Relaxed structures: R-3m TlSbTe2(10-14) on P4mm BaTiO3(100)

2 cells of TlSbTe2(10-14) on 5 of BaTiO3(100), with [1-210] along [02-1]; the film is strained by +0.3% and −3.3% in the plane and +0.3% along its normal. The learned potential PET-MAD placed the film on the substrate, for up to three pairs of terminations. DFT then relaxed up to 6 Å on each side of the interface, with the rest of the substrate held and the rest of the film rigid, and the same atoms of each slab alone.

The interface (25 Ba, 75 O, 14 Sb, 28 Te, 25 Ti and 14 Tl atoms), relaxed in r2SCAN+rVV10:
181
Lattice="-7.9523 4.0379 0 -3.9762 -8.0758 0 0 0 53.76" pbc="T T F"
Ba -3.967 -8.055 6.842
O -5.971 -6.108 6.796
Ba -7.943 -4.018 6.842
Ba -3.967 -4.018 6.842
O -9.947 -2.07 6.796
O -5.971 -2.07 6.796
O -1.995 -2.07 6.796
Ba -7.943 0.02 6.842
Ba -3.966 0.02 6.842
O -5.971 1.968 6.796
O -3.985 -6.096 8.707
Ti -5.949 -6.001 8.689
O -9.943 -4.107 8.699
O -5.966 -4.107 8.699
O -7.961 -2.058 8.707
O -3.985 -2.058 8.707
Ti -9.925 -1.964 8.689
Ti -5.949 -1.964 8.689
Ti -1.972 -1.964 8.689
O -9.943 -0.069 8.699
O -5.966 -0.069 8.699
O -1.99 -0.069 8.699
O -7.961 1.98 8.707
O -3.985 1.98 8.707
Ti -5.949 2.074 8.689
Ba -3.973 -8.062 10.747
O -5.966 -6.103 10.737
Ba -7.949 -4.024 10.747
Ba -3.973 -4.024 10.747
O -9.943 -2.065 10.737
O -5.966 -2.065 10.737
O -1.99 -2.065 10.737
Ba -7.949 0.014 10.747
Ba -3.973 0.014 10.747
O -5.966 1.973 10.737
O -3.976 -6.101 12.707
Ti -5.964 -5.989 12.707
O -9.94 -4.123 12.707
O -5.964 -4.123 12.707
O -7.952 -2.064 12.707
O -3.976 -2.063 12.707
Ti -9.94 -1.951 12.707
Ti -5.964 -1.951 12.707
Ti -1.988 -1.951 12.707
O -9.94 -0.085 12.707
O -5.964 -0.085 12.707
O -1.988 -0.085 12.707
O -7.952 1.974 12.707
O -3.976 1.974 12.707
Ti -5.964 2.087 12.707
Ba -3.976 -8.063 14.695
O -5.964 -6.101 14.695
Ba -7.952 -4.025 14.695
Ba -3.976 -4.025 14.695
O -9.94 -2.064 14.695
O -5.964 -2.063 14.695
O -1.988 -2.063 14.695
Ba -7.952 0.013 14.695
Ba -3.976 0.013 14.695
O -5.964 1.974 14.695
O -3.976 -6.101 16.683
Ti -5.964 -5.989 16.683
O -9.94 -4.123 16.683
O -5.964 -4.123 16.683
O -7.952 -2.064 16.683
O -3.976 -2.063 16.683
Ti -9.94 -1.951 16.683
Ti -5.964 -1.951 16.683
Ti -1.988 -1.951 16.683
O -9.94 -0.085 16.683
O -5.964 -0.085 16.683
O -1.988 -0.085 16.683
O -7.952 1.974 16.683
O -3.976 1.974 16.683
Ti -5.964 2.087 16.683
Ba -3.976 -8.063 18.671
O -5.964 -6.101 18.671
Ba -7.952 -4.025 18.671
Ba -3.976 -4.025 18.671
O -9.94 -2.064 18.671
O -5.964 -2.063 18.671
O -1.988 -2.063 18.671
Ba -7.952 0.013 18.671
Ba -3.976 0.013 18.671
O -5.964 1.974 18.671
Ti -5.911 -5.976 20.624
O -9.956 -4.129 20.637
Ti -9.887 -1.943 20.634
Ti -5.906 2.112 20.635
O -4.019 -6.112 20.657
O -5.982 -4.142 20.661
O -7.99 -2.07 20.661
O -4.011 -2.075 20.658
Ti -5.911 -1.933 20.667
Ti -1.937 -1.945 20.658
O -9.962 -0.102 20.663
O -5.977 -0.097 20.665
O -2.005 -0.102 20.656
O -7.991 1.965 20.657
O -4.008 1.969 20.651
O -9.939 -2.111 22.63
O -5.959 2.011 22.62
O -5.97 -6.126 22.653
Ba -7.92 -3.999 22.736
Ba -3.998 -4.015 22.728
O -5.944 -2.073 22.665
O -1.987 -2.066 22.67
Ba -7.978 0.017 22.716
Ba -3.974 -0.008 22.683
Ba -0.025 -0.015 22.703
Ti -6.071 -6.037 24.511
Ti -10.061 -1.99 24.494
O -5.933 -0.044 24.522
Ti -6.018 2.121 24.493
O -3.928 -6.163 24.622
O -9.875 -4.14 24.63
Ti -2.065 -1.951 24.616
Ti -6.017 -1.819 24.612
O -9.934 -0.197 24.572
O -3.93 1.915 24.597
O -7.851 1.966 24.616
O -5.914 -4.243 24.694
O -7.834 -2.068 24.694
O -3.904 -2.105 24.681
O -1.969 -0.138 24.706
Tl -4.597 -4.139 27.008
Tl -8.598 -2.119 27.396
Te -1.663 -2.873 27.479
Te -5.682 -1.115 27.615
Sb -6.808 1.948 27.653
Te -3.789 -7.343 27.781
Te -7.69 -5.234 27.783
Sb -2.79 -0.107 27.788
Te -6.704 1.829 30.492
Te -2.766 -0.146 30.64
Sb -3.766 -7.322 30.707
Sb -7.704 -5.261 30.678
Tl -1.81 -3.324 30.786
Tl -5.786 -1.364 30.817
Te -4.822 -4.492 30.868
Te -8.819 -2.442 30.861
Te -3.851 -7.513 33.868
Te -7.827 -5.494 33.868
Sb -4.897 -4.628 34.002
Sb -8.874 -2.609 34.002
Tl -2.908 -0.592 34
Tl -6.885 1.427 34
Te -1.971 -3.759 34.133
Te -5.947 -1.74 34.133
Te -4.929 -4.657 37.089
Te -8.905 -2.638 37.089
Tl -3.987 -7.83 37.221
Tl -7.963 -5.811 37.221
Sb -2 -3.79 37.224
Sb -5.976 -1.771 37.224
Te -3.05 -0.902 37.355
Te -7.026 1.117 37.355
Te -2.032 -3.819 40.31
Te -6.008 -1.8 40.31
Tl -5.066 -4.974 40.442
Tl -9.042 -2.955 40.442
Sb -3.078 -0.934 40.445
Sb -7.055 1.085 40.445
Te -0.152 -0.065 40.576
Te -4.128 1.954 40.576
Te -3.155 -1.12 43.595
Te -7.131 0.899 43.595
Tl -2.208 -4.271 43.66
Tl -6.185 -2.252 43.66
Te -5.251 -5.425 43.807
Te -9.227 -3.406 43.807
Sb -0.25 -0.305 43.778
Sb -4.226 1.714 43.778
Sb -5.183 -5.312 46.672
Sb -9.159 -3.293 46.672
Te -0.23 -0.268 46.709
Te -4.206 1.751 46.709
Tl -3.25 -1.372 46.934
Tl -7.227 0.647 46.934
Te -2.315 -4.558 46.951
Te -6.291 -2.538 46.951

The strained slab of R-3m TlSbTe2(10-14) alone (14 Sb, 28 Te and 14 Tl atoms), relaxed in r2SCAN+rVV10:
56
Lattice="-7.9523 4.0379 0 -3.9762 -8.0758 0 0 0 33.6" pbc="T T F"
Tl -4.776 -4.281 7.123
Te -1.741 -3.163 7.074
Tl -8.751 -2.266 7.131
Te -5.718 -1.142 7.073
Te -3.835 -7.473 7.332
Te -7.811 -5.455 7.332
Sb -2.863 -0.348 7.393
Sb -6.832 1.691 7.391
Te -2.786 -0.26 10.243
Te -6.762 1.761 10.241
Sb -3.809 -7.402 10.252
Sb -7.783 -5.384 10.251
Tl -1.853 -3.442 10.31
Tl -5.831 -1.422 10.309
Te -4.875 -4.564 10.458
Te -8.852 -2.547 10.462
Te -3.899 -7.617 13.446
Te -7.875 -5.598 13.446
Sb -4.945 -4.731 13.581
Sb -8.921 -2.712 13.581
Tl -2.956 -0.695 13.578
Tl -6.933 1.324 13.578
Te -2.019 -3.862 13.712
Te -5.995 -1.843 13.712
Te -4.977 -4.76 16.667
Te -8.953 -2.741 16.667
Tl -4.035 -7.934 16.799
Tl -8.011 -5.915 16.799
Sb -2.048 -3.894 16.802
Sb -6.024 -1.875 16.802
Te -3.098 -1.006 16.933
Te -7.074 1.013 16.933
Te -2.08 -3.923 19.889
Te -6.056 -1.903 19.889
Tl -5.114 -5.077 20.02
Tl -9.09 -3.058 20.02
Sb -3.127 -1.037 20.023
Sb -7.103 0.982 20.023
Te -0.2 -0.168 20.154
Te -4.176 1.851 20.154
Tl -2.256 -4.374 23.238
Tl -6.233 -2.355 23.238
Te -3.203 -1.223 23.173
Te -7.179 0.795 23.173
Te -5.299 -5.528 23.385
Te -9.275 -3.509 23.385
Sb -0.298 -0.409 23.357
Sb -4.274 1.61 23.357
Sb -5.231 -5.415 26.25
Sb -9.207 -3.396 26.25
Te -0.278 -0.372 26.287
Te -4.254 1.647 26.287
Te -2.363 -4.661 26.529
Te -6.339 -2.642 26.529
Tl -3.298 -1.475 26.512
Tl -7.275 0.544 26.512

The interface (25 Ba, 75 O, 14 Sb, 28 Te, 25 Ti and 14 Tl atoms), relaxed in r2SCAN+rVV10:
181
Lattice="-7.9523 4.0379 0 -3.9762 -8.0758 0 0 0 53.76" pbc="T T F"
O -3.88 -6.147 6.592
O -9.894 -4.188 6.614
O -5.917 -4.189 6.614
O -7.856 -2.109 6.592
O -3.88 -2.109 6.592
O -9.893 -0.151 6.614
O -5.917 -0.151 6.614
O -1.941 -0.151 6.614
O -7.856 1.929 6.592
O -3.88 1.929 6.592
Ti -6.04 -5.98 6.724
Ti -10.016 -1.942 6.724
Ti -6.04 -1.942 6.724
Ti -2.064 -1.942 6.724
Ti -6.04 2.096 6.724
Ba -7.971 -4.029 8.524
Ba -3.995 -4.029 8.524
Ba -7.971 0.009 8.524
Ba -3.995 0.009 8.524
Ba -0.019 0.009 8.524
O -5.942 -6.109 8.604
O -9.918 -2.072 8.604
O -5.942 -2.072 8.604
O -1.966 -2.072 8.604
O -5.942 1.966 8.604
O -3.928 -6.114 10.591
Ti -6.033 -5.975 10.609
O -9.921 -4.141 10.594
O -5.945 -4.141 10.594
O -7.904 -2.076 10.591
O -3.928 -2.076 10.591
Ti -10.009 -1.937 10.609
Ti -6.033 -1.937 10.609
Ti -2.057 -1.937 10.609
O -9.921 -0.103 10.594
O -5.945 -0.103 10.594
O -1.969 -0.103 10.594
O -7.904 1.962 10.591
O -3.928 1.962 10.591
Ti -6.033 2.101 10.609
Ba -3.976 -8.063 12.577
O -5.964 -6.101 12.577
Ba -7.952 -4.025 12.577
Ba -3.976 -4.025 12.577
O -9.94 -2.064 12.577
O -5.964 -2.063 12.577
O -1.988 -2.063 12.577
Ba -7.952 0.013 12.577
Ba -3.976 0.013 12.577
O -5.964 1.974 12.577
O -3.976 -6.101 14.565
Ti -5.964 -5.989 14.565
O -9.94 -4.123 14.565
O -5.964 -4.123 14.565
O -7.952 -2.064 14.565
O -3.976 -2.063 14.565
Ti -9.94 -1.951 14.565
Ti -5.964 -1.951 14.565
Ti -1.988 -1.951 14.565
O -9.94 -0.085 14.565
O -5.964 -0.085 14.565
O -1.988 -0.085 14.565
O -7.952 1.974 14.565
O -3.976 1.974 14.565
Ti -5.964 2.087 14.565
Ba -3.976 -8.063 16.553
O -5.964 -6.101 16.553
Ba -7.952 -4.025 16.553
Ba -3.976 -4.025 16.553
O -9.94 -2.064 16.553
O -5.964 -2.063 16.553
O -1.988 -2.063 16.553
Ba -7.952 0.013 16.553
Ba -3.976 0.013 16.553
O -5.964 1.974 16.553
O -3.976 -6.101 18.541
Ti -5.964 -5.989 18.541
O -9.94 -4.123 18.541
O -5.964 -4.123 18.541
O -7.952 -2.064 18.541
O -3.976 -2.063 18.541
Ti -9.94 -1.951 18.541
Ti -5.964 -1.951 18.541
Ti -1.988 -1.951 18.541
O -9.94 -0.085 18.541
O -5.964 -0.085 18.541
O -1.988 -0.085 18.541
O -7.952 1.974 18.541
O -3.976 1.974 18.541
Ti -5.964 2.087 18.541
Ba -3.979 -8.066 20.506
O -5.964 -6.101 20.514
Ba -7.955 -4.028 20.509
Ba -3.975 -4.026 20.509
O -9.94 -2.062 20.513
O -5.964 -2.066 20.506
O -1.992 -2.062 20.52
Ba -7.957 0.01 20.509
Ba -3.981 0.013 20.506
O -5.969 1.974 20.509
O -3.973 -6.089 22.529
O -9.943 -4.108 22.537
O -5.966 -4.102 22.538
O -7.954 -2.058 22.532
O -3.976 -2.06 22.534
O -5.971 -0.067 22.53
O -1.999 -0.065 22.544
O -7.969 1.979 22.538
O -3.977 1.986 22.546
Ti -5.96 -5.993 22.561
Ti -9.945 -1.973 22.565
Ti -5.974 -1.966 22.56
Ti -2.007 -1.956 22.567
O -9.945 -0.068 22.562
Ti -5.982 2.072 22.561
Ba -3.981 -8.065 24.406
Ba -7.945 -4.045 24.437
Ba -3.975 -4.016 24.44
O -5.965 -2.061 24.44
Ba -7.981 -0.003 24.415
Ba -4.008 0.053 24.401
O -5.994 1.957 24.443
O -5.94 -6.083 24.455
O -9.928 -2.083 24.458
O -2.017 -2.045 24.491
Tl -2.873 -1.347 27.516
Te -3.911 1.853 27.745
Tl -6.895 0.863 27.819
Sb -5.178 -5.408 27.921
Te -6.023 -2.36 27.853
Te -9.945 -0.375 27.912
Sb -9.1 -3.149 27.973
Te -7.93 3.939 27.958
Te -4.969 -5.225 30.785
Te -8.905 -3.234 30.813
Sb -5.971 -2.319 30.785
Sb -9.958 -0.252 30.917
Te -3.047 -1.495 31.02
Tl -4.023 1.653 30.973
Te -7.055 0.551 31.072
Tl -7.99 3.709 31.116
Te -6.043 -2.497 34.059
Te -10.019 -0.478 34.059
Tl -5.101 -5.671 34.191
Tl -9.077 -3.652 34.191
Sb -3.113 -1.631 34.193
Sb -7.09 0.388 34.193
Te -4.163 1.257 34.325
Te -8.139 3.276 34.325
Te -3.145 -1.66 37.28
Te -7.121 0.359 37.28
Tl -6.179 -2.814 37.412
Tl -10.155 -0.795 37.412
Sb -4.192 1.226 37.415
Sb -8.168 3.245 37.415
Te -5.242 -5.981 37.546
Te -9.218 -3.962 37.546
Te -4.224 1.197 40.501
Te -8.2 3.216 40.501
Sb -5.271 -6.012 40.636
Sb -9.247 -3.993 40.636
Tl -3.282 -1.977 40.633
Tl -7.258 0.042 40.633
Te -6.321 -3.125 40.767
Te -10.297 -1.106 40.767
Te -5.348 -6.199 43.786
Te -9.324 -4.18 43.786
Tl -4.401 0.745 43.851
Tl -8.377 2.764 43.851
Sb -6.418 -3.365 43.969
Te -3.467 -2.428 43.998
Sb -10.394 -1.346 43.969
Te -7.443 -0.409 43.998
Te -6.398 -3.328 46.9
Sb -3.399 -2.315 46.863
Te -10.374 -1.309 46.9
Sb -7.375 -0.296 46.863
Tl -5.443 -6.451 47.125
Tl -9.419 -4.432 47.125
Te -4.507 0.459 47.142
Te -8.483 2.478 47.142
